Relaxed structures from a DFT study of an adlayer of atomic I on Cu(111)

They can include metastable forms and reference structures, such as a clean host or a free molecule. Learned potentials proposed many of the starting structures, and made any amorphous part.

A slab (Cu64I9), relaxed in rev-vdW-DF2 with the first 32 atoms held:
73
Lattice="10.2041 0 0 -5.102 8.837 0 0 0 22.5" pbc="T T F"
Cu 1.276 0.736 6
Cu 3.826 0.736 6
Cu 6.378 0.736 6
Cu 8.929 0.736 6
Cu 0 2.946 6
Cu 2.551 2.946 6
Cu 5.102 2.946 6
Cu 7.653 2.946 6
Cu -1.276 5.155 6
Cu 1.275 5.155 6
Cu 3.826 5.155 6
Cu 6.378 5.155 6
Cu -2.551 7.364 6
Cu 0 7.364 6
Cu 2.551 7.364 6
Cu 5.102 7.364 6
Cu 0 0 8.083
Cu 2.551 0 8.083
Cu 5.102 0 8.083
Cu 7.653 0 8.083
Cu -1.276 2.209 8.083
Cu 1.275 2.209 8.083
Cu 3.826 2.209 8.083
Cu 6.378 2.209 8.083
Cu -2.551 4.418 8.083
Cu 0 4.418 8.083
Cu 2.551 4.418 8.083
Cu 5.102 4.418 8.083
Cu -3.827 6.628 8.083
Cu -1.276 6.628 8.083
Cu 1.276 6.628 8.083
Cu 3.826 6.628 8.083
Cu 5.087 1.471 10.148
Cu 7.653 1.478 10.142
Cu 6.355 3.702 10.142
Cu -3.834 8.106 10.126
Cu -0.035 1.48 10.164
Cu 2.554 1.489 10.164
Cu -1.261 3.693 10.154
Cu 1.27 3.685 10.199
Cu 3.794 3.713 10.166
Cu -2.565 5.888 10.164
Cu -0.019 5.899 10.198
Cu 2.54 5.906 10.203
Cu 5.101 5.878 10.17
Cu -1.275 8.129 10.17
Cu 1.254 8.082 10.162
Cu 3.802 8.114 10.162
Cu 1.279 0.728 12.137
Cu 6.343 0.758 12.143
Cu 7.627 2.925 12.13
Cu 5.104 2.965 12.142
Cu 5.096 7.394 12.142
Cu -2.583 7.366 12.157
Cu 3.812 0.747 12.314
Cu 8.921 0.748 12.303
Cu -0.023 2.968 12.257
Cu 2.525 2.962 12.285
Cu -1.272 5.169 12.261
Cu 1.258 5.165 12.268
Cu 3.802 5.161 12.285
Cu 6.359 5.166 12.305
Cu -0.006 7.375 12.269
Cu 2.535 7.367 12.278
I 7.221 0.1 14.43
I 0.468 1.48 14.412
I 4.107 2.616 14.443
I 7.833 4.042 14.392
I 4.934 6.349 14.441
I -1.542 7.776 14.444
I 1.353 5.264 14.848
I -0.095 3.959 17.371
I -1.287 2.816 19.606

A slab (Cu64I9), relaxed in rev-vdW-DF2 with the first 32 atoms held:
73
Lattice="10.2041 0 0 -5.102 8.837 0 0 0 22.5" pbc="T T F"
Cu 1.276 0.736 6
Cu 3.826 0.736 6
Cu 6.378 0.736 6
Cu 8.929 0.736 6
Cu 0 2.946 6
Cu 2.551 2.946 6
Cu 5.102 2.946 6
Cu 7.653 2.946 6
Cu -1.276 5.155 6
Cu 1.275 5.155 6
Cu 3.826 5.155 6
Cu 6.378 5.155 6
Cu -2.551 7.364 6
Cu 0 7.364 6
Cu 2.551 7.364 6
Cu 5.102 7.364 6
Cu 0 0 8.083
Cu 2.551 0 8.083
Cu 5.102 0 8.083
Cu 7.653 0 8.083
Cu -1.276 2.209 8.083
Cu 1.275 2.209 8.083
Cu 3.826 2.209 8.083
Cu 6.378 2.209 8.083
Cu -2.551 4.418 8.083
Cu 0 4.418 8.083
Cu 2.551 4.418 8.083
Cu 5.102 4.418 8.083
Cu -3.827 6.628 8.083
Cu -1.276 6.628 8.083
Cu 1.276 6.628 8.083
Cu 3.826 6.628 8.083
Cu 2.538 1.483 10.132
Cu -0.024 1.492 10.165
Cu 5.1 1.504 10.167
Cu 7.634 1.462 10.16
Cu -1.279 3.692 10.154
Cu 1.236 3.691 10.178
Cu 3.829 3.69 10.166
Cu 6.365 3.68 10.156
Cu -2.575 5.91 10.153
Cu 0.007 5.904 10.159
Cu 2.542 5.877 10.179
Cu 5.073 5.913 10.155
Cu -3.826 8.088 10.169
Cu -1.295 8.097 10.164
Cu 1.244 8.116 10.168
Cu 3.826 8.123 10.174
Cu 1.265 0.764 12.148
Cu 3.787 0.743 12.152
Cu 6.387 0.734 12.246
Cu 2.541 2.941 12.152
Cu 7.629 2.967 12.162
Cu -1.303 5.148 12.151
Cu 6.378 5.167 12.154
Cu 2.534 7.372 12.177
Cu 8.912 0.716 12.273
Cu -0.011 2.958 12.322
Cu 5.084 2.951 12.315
Cu 1.248 5.194 12.286
Cu 3.783 5.177 12.274
Cu -2.569 7.374 12.31
Cu 0.014 7.393 12.268
Cu 5.056 7.353 12.257
I 4.912 1.037 14.416
I 1.753 3.69 14.449
I 5.308 4.835 14.435
I -0.986 6.224 14.429
I -4.081 8.481 14.415
I 8.459 2.183 14.452
I 3.529 2.736 17.644
I -2.89 5.86 17.61
I -2.253 8.726 17.673

A slab (Cu64I9), relaxed in rev-vdW-DF2 with the first 32 atoms held:
73
Lattice="10.2041 0 0 -5.102 8.837 0 0 0 22.5" pbc="T T F"
Cu 1.276 0.736 6
Cu 3.826 0.736 6
Cu 6.378 0.736 6
Cu 8.929 0.736 6
Cu 0 2.946 6
Cu 2.551 2.946 6
Cu 5.102 2.946 6
Cu 7.653 2.946 6
Cu -1.276 5.155 6
Cu 1.275 5.155 6
Cu 3.826 5.155 6
Cu 6.378 5.155 6
Cu -2.551 7.364 6
Cu 0 7.364 6
Cu 2.551 7.364 6
Cu 5.102 7.364 6
Cu 0 0 8.083
Cu 2.551 0 8.083
Cu 5.102 0 8.083
Cu 7.653 0 8.083
Cu -1.276 2.209 8.083
Cu 1.275 2.209 8.083
Cu 3.826 2.209 8.083
Cu 6.378 2.209 8.083
Cu -2.551 4.418 8.083
Cu 0 4.418 8.083
Cu 2.551 4.418 8.083
Cu 5.102 4.418 8.083
Cu -3.827 6.628 8.083
Cu -1.276 6.628 8.083
Cu 1.276 6.628 8.083
Cu 3.826 6.628 8.083
Cu 7.644 1.488 10.144
Cu -2.562 5.892 10.125
Cu 1.248 8.11 10.146
Cu 3.82 8.097 10.141
Cu 0.004 1.503 10.159
Cu 2.533 1.48 10.193
Cu 5.062 1.486 10.161
Cu -1.299 3.666 10.171
Cu 1.259 3.696 10.206
Cu 3.821 3.688 10.204
Cu 6.365 3.675 10.166
Cu 0.001 5.905 10.166
Cu 2.549 5.872 10.162
Cu 5.076 5.917 10.169
Cu -3.85 8.114 10.156
Cu -1.265 8.106 10.166
Cu 6.362 0.726 12.149
Cu 8.884 0.756 12.133
Cu -1.292 5.181 12.149
Cu 6.38 5.156 12.145
Cu -2.583 7.349 12.138
Cu 2.552 7.391 12.134
Cu 1.272 0.752 12.253
Cu 3.812 0.759 12.26
Cu -0.01 2.944 12.279
Cu 2.538 2.95 12.273
Cu 5.077 2.961 12.277
Cu 7.64 2.959 12.314
Cu 1.268 5.15 12.286
Cu 3.804 5.165 12.278
Cu -0.018 7.374 12.306
Cu 5.085 7.376 12.303
I 9.953 0.423 14.401
I 6.2 1.823 14.437
I -1.094 4.134 14.45
I 5.382 5.581 14.438
I 1.735 6.718 14.43
I -1.714 8.078 14.404
I 2.586 3.079 14.852
I 2.131 1.181 17.376
I -3.397 8.431 19.617

A slab (Cu64I9), relaxed in rev-vdW-DF2 with the first 32 atoms held:
73
Lattice="10.2041 0 0 -5.102 8.837 0 0 0 22.5" pbc="T T F"
Cu 1.276 0.736 6
Cu 3.826 0.736 6
Cu 6.378 0.736 6
Cu 8.929 0.736 6
Cu 0 2.946 6
Cu 2.551 2.946 6
Cu 5.102 2.946 6
Cu 7.653 2.946 6
Cu -1.276 5.155 6
Cu 1.275 5.155 6
Cu 3.826 5.155 6
Cu 6.378 5.155 6
Cu -2.551 7.364 6
Cu 0 7.364 6
Cu 2.551 7.364 6
Cu 5.102 7.364 6
Cu 0 0 8.083
Cu 2.551 0 8.083
Cu 5.102 0 8.083
Cu 7.653 0 8.083
Cu -1.276 2.209 8.083
Cu 1.275 2.209 8.083
Cu 3.826 2.209 8.083
Cu 6.378 2.209 8.083
Cu -2.551 4.418 8.083
Cu 0 4.418 8.083
Cu 2.551 4.418 8.083
Cu 5.102 4.418 8.083
Cu -3.827 6.628 8.083
Cu -1.276 6.628 8.083
Cu 1.276 6.628 8.083
Cu 3.826 6.628 8.083
Cu 2.538 5.901 10.132
Cu -0.029 1.496 10.154
Cu 2.527 1.492 10.153
Cu 5.109 1.486 10.16
Cu 7.644 1.458 10.179
Cu -1.277 3.705 10.173
Cu 1.276 3.67 10.17
Cu 3.807 3.678 10.164
Cu 6.346 3.698 10.168
Cu -2.57 5.881 10.16
Cu -0.024 5.911 10.165
Cu 5.099 5.923 10.167
Cu -3.839 8.099 10.156
Cu -1.279 8.111 10.154
Cu 1.236 8.11 10.178
Cu 3.828 8.108 10.166
Cu 1.264 5.184 12.148
Cu 1.276 0.75 12.153
Cu 3.799 0.731 12.15
Cu 7.636 2.954 12.177
Cu 3.787 5.163 12.152
Cu 6.387 5.154 12.246
Cu -2.576 7.387 12.162
Cu 2.541 7.36 12.153
Cu 6.35 0.776 12.286
Cu 8.885 0.759 12.273
Cu -0.046 2.935 12.257
Cu 2.532 2.957 12.311
Cu 5.116 2.975 12.269
Cu -1.293 5.135 12.273
Cu -0.012 7.377 12.323
Cu 5.084 7.37 12.315
I 0.206 0.415 14.434
I 4.114 1.805 14.428
I 1.019 4.063 14.415
I 4.911 5.455 14.416
I 1.751 8.11 14.448
I -1.747 6.602 14.452
I 2.2 1.411 17.602
I 2.852 4.276 17.674
I 3.546 7.118 17.65
